Relaxed structures: Fm-3m Al(111) on P21/m Ir4Si5(10-1)

14 cells of Al(111) on 2 of Ir4Si5(10-1), with [2-31] along [010]; the film is strained by −1.4% and −2.9% in the plane and +1.8% along its normal. The learned potential PET-MAD placed the film on the substrate, for up to three pairs of terminations. DFT then relaxed up to 6 Å on each side of the interface, with the rest of the substrate held and the rest of the film rigid, and the same atoms of each slab alone.

The interface (Al84Ir48Si60), relaxed in r2SCAN+rVV10:
192
Lattice="7.2229 0 0 0 12.7157 0 0 0 43.2" pbc="T T F"
Si 2.705 3.063 6.867
Si 6.317 3.063 6.867
Ir 0.9 4.436 7.503
Ir 4.511 4.436 7.503
Si 2.71 6.156 7.497
Si 6.321 6.156 7.497
Ir 0.899 1.591 7.63
Ir 4.51 1.591 7.63
Ir 2.707 8.57 7.747
Ir 6.318 8.57 7.747
Si 2.704 10.942 7.788
Si 6.316 10.942 7.788
Ir 0.898 11.854 8.947
Ir 4.51 11.854 8.947
Si 0.901 9.412 8.976
Si 4.513 9.412 8.976
Si 2.706 0.957 9.073
Si 6.317 0.957 9.073
Si 0.903 3.072 9.472
Si 4.515 3.072 9.472
Ir 2.707 5.059 9.689
Ir 6.318 5.059 9.689
Si 2.709 7.553 9.823
Si 6.32 7.553 9.823
Si 0.902 5.992 10.764
Si 4.514 5.992 10.764
Ir 2.707 2.541 10.951
Ir 6.319 2.541 10.951
Si 0.905 10.777 11.152
Si 4.516 10.777 11.152
Ir 2.707 12.444 11.181
Ir 6.319 12.444 11.181
Ir 0.901 8.365 11.267
Ir 4.513 8.365 11.267
Si 0.903 1.141 12.1
Si 4.514 1.141 12.1
Si 2.709 4.656 12.166
Si 6.32 4.656 12.166
Ir 0.903 6.071 13.079
Ir 4.514 6.071 13.079
Si 2.709 7.755 13.084
Si 6.32 7.755 13.084
Ir 2.709 10.171 13.075
Ir 6.32 10.171 13.075
Ir 0.903 3.236 13.264
Ir 4.514 3.236 13.264
Si 2.709 12.534 13.512
Si 6.32 12.534 13.512
Si 0.903 10.989 14.548
Si 4.514 10.989 14.548
Ir 0.903 0.727 14.6
Ir 4.514 0.727 14.6
Si 2.709 2.757 14.76
Si 6.32 2.757 14.76
Si 0.903 4.769 15.14
Si 4.514 4.769 15.14
Ir 2.709 6.8 15.3
Ir 6.32 6.8 15.3
Si 2.709 9.253 15.351
Si 6.32 9.253 15.351
Si 0.903 7.708 16.387
Si 4.514 7.708 16.387
Ir 2.709 4.29 16.635
Ir 6.32 4.29 16.635
Ir 2.709 1.456 16.82
Ir 6.32 1.456 16.82
Ir 0.903 10.071 16.824
Ir 4.514 10.071 16.824
Si 0.903 12.488 16.815
Si 4.514 12.488 16.815
Si 0.896 2.89 17.708
Si 4.511 2.894 17.654
Si 2.714 6.385 17.809
Si 6.33 6.383 17.774
Ir 2.715 11.857 18.621
Ir 0.881 7.789 18.715
Ir 4.587 7.816 18.717
Si 2.716 9.405 18.69
Ir 6.326 11.87 18.703
Si 6.355 9.479 18.812
Ir 4.526 4.947 18.925
Ir 0.879 4.984 18.999
Si 2.707 1.53 19.123
Si 6.277 1.53 19.133
Si 0.93 12.634 20.075
Si 4.503 12.638 20.093
Ir 0.87 2.434 20.19
Ir 4.484 2.443 20.29
Si 6.295 4.433 20.419
Si 2.711 4.465 20.363
Si 4.535 6.591 20.72
Si 2.73 10.812 20.831
Si 0.916 6.582 20.855
Ir 2.718 8.415 20.905
Ir 6.433 8.49 21.065
Si 6.38 10.928 21.09
Si 4.493 9.277 22.084
Si 1.087 9.325 22.236
Si 0.875 1.31 22.273
Ir 4.403 11.679 22.277
Si 4.376 1.398 22.403
Ir 2.926 6 22.43
Ir 1.11 11.709 22.38
Ir 2.42 3.13 22.458
Ir 6.066 5.974 22.47
Ir 6.46 3.058 22.568
Si 4.428 4.212 22.872
Si 0.873 4.949 22.931
Al 6.525 8.331 23.694
Al 2.112 7.77 24.203
Al 6.306 11.359 24.16
Al 4.605 6.704 24.525
Al 5.884 1.34 24.586
Al 4.243 9.554 24.572
Al 1.622 10.35 24.613
Al 1.179 0.309 24.726
Al 3.309 2.226 24.739
Al 0.766 3.033 24.696
Al 3.761 12.284 24.652
Al 2.665 4.925 24.785
Al 0.059 6.058 24.945
Al 5.491 4.011 24.987
Al 5.905 9.825 26.743
Al 3.787 8.014 26.895
Al 1.213 8.901 26.922
Al 3.31 10.717 26.943
Al 5.378 12.491 26.9
Al 2.778 0.694 26.994
Al 0.199 1.613 26.995
Al 4.865 2.489 27.028
Al 2.286 3.421 27.012
Al 4.322 5.316 27.021
Al 1.749 6.24 27.017
Al 0.713 11.589 26.963
Al 6.944 4.373 27.082
Al 6.344 7.174 27.064
Al 6.921 0.099 29.304
Al 4.341 1.007 29.304
Al 1.761 1.915 29.304
Al 6.405 2.823 29.304
Al 3.825 3.732 29.304
Al 1.246 4.64 29.304
Al 5.889 5.548 29.304
Al 3.309 6.456 29.304
Al 0.73 7.365 29.304
Al 5.373 8.273 29.304
Al 2.793 9.181 29.304
Al 0.214 10.089 29.304
Al 4.857 10.998 29.304
Al 2.277 11.906 29.304
Al 1.246 0.401 31.643
Al 5.889 1.31 31.643
Al 3.309 2.218 31.643
Al 0.73 3.126 31.643
Al 5.373 4.034 31.643
Al 2.793 4.943 31.643
Al 0.214 5.851 31.643
Al 4.857 6.759 31.643
Al 2.277 7.667 31.643
Al 6.921 8.576 31.643
Al 4.341 9.484 31.643
Al 1.761 10.392 31.643
Al 6.405 11.3 31.643
Al 3.825 12.209 31.643
Al 2.807 0.706 33.977
Al 0.228 1.614 33.977
Al 4.871 2.522 33.977
Al 2.291 3.43 33.977
Al 6.934 4.339 33.977
Al 4.355 5.247 33.977
Al 1.775 6.155 33.977
Al 6.418 7.064 33.977
Al 3.839 7.972 33.977
Al 1.259 8.88 33.977
Al 5.903 9.788 33.977
Al 3.323 10.697 33.977
Al 0.743 11.605 33.977
Al 5.387 12.513 33.977
Al 6.942 0.103 36.334
Al 4.363 1.011 36.334
Al 1.783 1.919 36.334
Al 6.426 2.827 36.334
Al 3.847 3.736 36.334
Al 1.267 4.644 36.334
Al 5.91 5.552 36.334
Al 3.331 6.46 36.334
Al 0.751 7.369 36.334
Al 5.394 8.277 36.334
Al 2.815 9.185 36.334
Al 0.235 10.094 36.334
Al 4.878 11.002 36.334
Al 2.299 11.91 36.334

The strained slab of Fm-3m Al(111) alone (Al84), relaxed in r2SCAN+rVV10:
84
Lattice="7.2229 0 0 0 12.7157 0 0 0 25.6" pbc="T T F"
Al 1.178 0.542 7.022
Al 5.821 1.451 7.022
Al 3.241 2.359 7.022
Al 0.662 3.267 7.022
Al 5.305 4.175 7.022
Al 2.725 5.084 7.022
Al 0.146 5.992 7.022
Al 4.789 6.9 7.022
Al 2.21 7.808 7.022
Al 6.853 8.717 7.022
Al 4.273 9.625 7.022
Al 1.694 10.533 7.022
Al 6.337 11.441 7.022
Al 3.757 12.35 7.022
Al 2.745 0.82 9.335
Al 0.165 1.728 9.335
Al 4.809 2.637 9.335
Al 2.229 3.545 9.335
Al 6.872 4.453 9.335
Al 4.293 5.362 9.335
Al 1.713 6.27 9.335
Al 6.356 7.178 9.335
Al 3.777 8.086 9.335
Al 1.197 8.995 9.335
Al 5.84 9.903 9.335
Al 3.261 10.811 9.335
Al 0.681 11.719 9.335
Al 5.324 12.628 9.335
Al 6.872 0.197 11.629
Al 4.292 1.105 11.629
Al 1.712 2.013 11.629
Al 6.356 2.921 11.629
Al 3.776 3.83 11.629
Al 1.196 4.738 11.629
Al 5.84 5.646 11.629
Al 3.26 6.554 11.629
Al 0.681 7.463 11.629
Al 5.324 8.371 11.629
Al 2.744 9.279 11.629
Al 0.165 10.187 11.629
Al 4.808 11.096 11.629
Al 2.228 12.004 11.629
Al 1.196 0.499 13.968
Al 5.84 1.408 13.968
Al 3.26 2.316 13.968
Al 0.681 3.224 13.968
Al 5.324 4.132 13.968
Al 2.744 5.041 13.968
Al 0.165 5.949 13.968
Al 4.808 6.857 13.968
Al 2.228 7.765 13.968
Al 6.872 8.674 13.968
Al 4.292 9.582 13.968
Al 1.712 10.49 13.968
Al 6.356 11.398 13.968
Al 3.776 12.307 13.968
Al 2.758 0.804 16.302
Al 0.178 1.712 16.302
Al 4.822 2.62 16.302
Al 2.242 3.529 16.302
Al 6.886 4.437 16.302
Al 4.306 5.345 16.302
Al 1.726 6.253 16.302
Al 6.37 7.162 16.302
Al 3.79 8.07 16.302
Al 1.21 8.978 16.302
Al 5.854 9.886 16.302
Al 3.274 10.795 16.302
Al 0.694 11.703 16.302
Al 5.338 12.611 16.302
Al 6.893 0.201 18.659
Al 4.314 1.109 18.659
Al 1.734 2.017 18.659
Al 6.377 2.925 18.659
Al 3.798 3.834 18.659
Al 1.218 4.742 18.659
Al 5.861 5.65 18.659
Al 3.282 6.558 18.659
Al 0.702 7.467 18.659
Al 5.345 8.375 18.659
Al 2.766 9.283 18.659
Al 0.186 10.191 18.659
Al 4.83 11.1 18.659
Al 2.25 12.008 18.659

The interface (Al84Ir48Si60), relaxed in r2SCAN+rVV10:
192
Lattice="7.2229 0 0 0 12.7157 0 0 0 43.2" pbc="T T F"
Si 0.9 3.383 6.671
Si 4.511 3.383 6.671
Ir 2.706 5.223 6.759
Ir 6.318 5.223 6.759
Si 2.706 7.71 7.045
Si 6.317 7.71 7.045
Si 0.902 6.149 7.823
Si 4.514 6.149 7.823
Ir 2.704 2.614 7.91
Ir 6.315 2.614 7.91
Si 0.899 10.785 8.287
Si 4.511 10.785 8.287
Ir 2.706 12.498 8.251
Ir 6.317 12.498 8.251
Ir 0.897 8.433 8.508
Ir 4.509 8.433 8.508
Si 0.9 1.179 8.978
Si 4.512 1.179 8.978
Si 2.708 4.659 9.189
Si 6.319 4.659 9.189
Ir 0.902 6.031 10.148
Ir 4.513 6.031 10.148
Si 2.706 7.773 10.124
Si 6.318 7.773 10.124
Ir 0.9 3.23 10.244
Ir 4.511 3.23 10.244
Ir 2.706 10.214 10.171
Ir 6.318 10.214 10.171
Si 2.705 12.581 10.52
Si 6.317 12.581 10.52
Ir 0.898 0.773 11.609
Ir 4.51 0.773 11.609
Si 0.9 11.039 11.582
Si 4.512 11.039 11.582
Si 2.707 2.756 11.772
Si 6.319 2.756 11.772
Si 0.903 4.769 12.164
Si 4.514 4.769 12.164
Ir 2.709 6.8 12.324
Ir 6.32 6.8 12.324
Si 2.709 9.253 12.376
Si 6.32 9.253 12.376
Si 0.903 7.708 13.412
Si 4.514 7.708 13.412
Ir 2.709 4.29 13.66
Ir 6.32 4.29 13.66
Ir 2.709 1.456 13.845
Ir 6.32 1.456 13.845
Ir 0.903 10.071 13.849
Ir 4.514 10.071 13.849
Si 0.903 12.488 13.84
Si 4.514 12.488 13.84
Si 0.903 2.87 14.759
Si 4.514 2.87 14.759
Si 2.709 6.386 14.824
Si 6.32 6.386 14.824
Ir 0.903 7.801 15.738
Ir 4.514 7.801 15.738
Si 2.709 9.484 15.742
Si 6.32 9.484 15.742
Ir 2.709 11.901 15.734
Ir 6.32 11.901 15.734
Ir 0.903 4.966 15.923
Ir 4.514 4.966 15.923
Si 2.709 1.548 16.171
Si 6.32 1.548 16.171
Si 0.903 0.003 17.206
Si 4.514 0.003 17.206
Ir 0.903 2.457 17.258
Ir 4.514 2.457 17.258
Si 2.709 4.487 17.418
Si 6.32 4.487 17.418
Si 0.904 6.485 17.806
Si 4.513 6.483 17.809
Ir 2.709 8.505 17.992
Ir 6.309 8.515 18.011
Si 2.706 10.934 17.976
Si 6.312 10.939 17.984
Si 0.906 9.415 19.069
Si 4.498 9.416 19.087
Ir 2.706 6.017 19.332
Ir 6.324 6.02 19.32
Si 0.903 1.527 19.408
Ir 0.903 11.758 19.413
Ir 4.503 11.763 19.429
Si 4.517 1.505 19.45
Ir 2.724 3.232 19.487
Ir 6.309 3.234 19.497
Si 0.905 4.585 20.373
Si 4.519 4.598 20.38
Si 2.692 8.055 20.522
Si 6.311 8.104 20.515
Ir 6.374 0.835 21.047
Ir 2.65 0.846 21.062
Si 6.314 11.226 21.237
Si 2.67 11.25 21.245
Ir 0.913 9.591 21.462
Ir 4.431 9.58 21.485
Ir 0.851 6.67 21.593
Ir 4.565 6.652 21.588
Si 2.749 3.108 21.839
Si 6.314 3.125 21.854
Si 4.529 1.092 22.484
Si 0.892 1.43 22.668
Si 2.72 6.003 22.922
Ir 4.524 4.098 23.047
Ir 0.945 4.172 22.978
Si 6.315 6.056 23.102
Al 6.189 9.776 23.342
Al 1.247 8.206 23.575
Al 4.151 8.067 23.667
Al 2.895 10.46 23.725
Al 2.322 0.243 24.803
Al 4.369 2.175 24.834
Al 4.92 12.081 24.763
Al 6.388 3.956 24.871
Al 6.957 1.115 24.984
Al 1.819 2.942 24.963
Al 0.365 11.111 25.03
Al 4.197 5.726 25.051
Al 1.261 5.865 25.058
Al 6.349 7.674 25.089
Al 2.248 8.801 26.106
Al 3.849 0.546 27.148
Al 4.314 10.511 27.124
Al 1.257 1.45 27.214
Al 5.9 2.397 27.19
Al 3.336 3.324 27.203
Al 4.741 7.865 27.194
Al 6.926 9.604 27.202
Al 6.402 12.335 27.233
Al 0.758 4.197 27.255
Al 5.447 5.136 27.281
Al 2.786 6.063 27.287
Al 1.796 11.405 27.267
Al 0.258 6.973 27.354
Al 5.419 0.858 29.55
Al 2.839 1.766 29.55
Al 0.26 2.674 29.55
Al 4.903 3.583 29.55
Al 2.323 4.491 29.55
Al 6.966 5.399 29.55
Al 4.387 6.307 29.55
Al 1.807 7.216 29.55
Al 6.451 8.124 29.55
Al 3.871 9.032 29.55
Al 1.291 9.94 29.55
Al 5.935 10.849 29.55
Al 3.355 11.757 29.55
Al 0.775 12.665 29.55
Al 2.323 0.252 31.889
Al 6.966 1.161 31.889
Al 4.387 2.069 31.889
Al 1.807 2.977 31.889
Al 6.451 3.885 31.889
Al 3.871 4.793 31.889
Al 1.291 5.702 31.889
Al 5.935 6.61 31.889
Al 3.355 7.518 31.889
Al 0.775 8.427 31.889
Al 5.419 9.335 31.889
Al 2.839 10.243 31.889
Al 0.26 11.151 31.889
Al 4.903 12.06 31.889
Al 3.885 0.557 34.223
Al 1.305 1.465 34.223
Al 5.949 2.373 34.223
Al 3.369 3.281 34.223
Al 0.789 4.19 34.223
Al 5.433 5.098 34.223
Al 2.853 6.006 34.223
Al 0.273 6.915 34.223
Al 4.917 7.823 34.223
Al 2.337 8.731 34.223
Al 6.98 9.639 34.223
Al 4.401 10.547 34.223
Al 1.821 11.456 34.223
Al 6.464 12.364 34.223
Al 5.44 0.862 36.58
Al 2.861 1.77 36.58
Al 0.281 2.678 36.58
Al 4.924 3.587 36.58
Al 2.345 4.495 36.58
Al 6.988 5.403 36.58
Al 4.408 6.311 36.58
Al 1.829 7.22 36.58
Al 6.472 8.128 36.58
Al 3.893 9.036 36.58
Al 1.313 9.944 36.58
Al 5.956 10.853 36.58
Al 3.377 11.761 36.58
Al 0.797 12.669 36.58
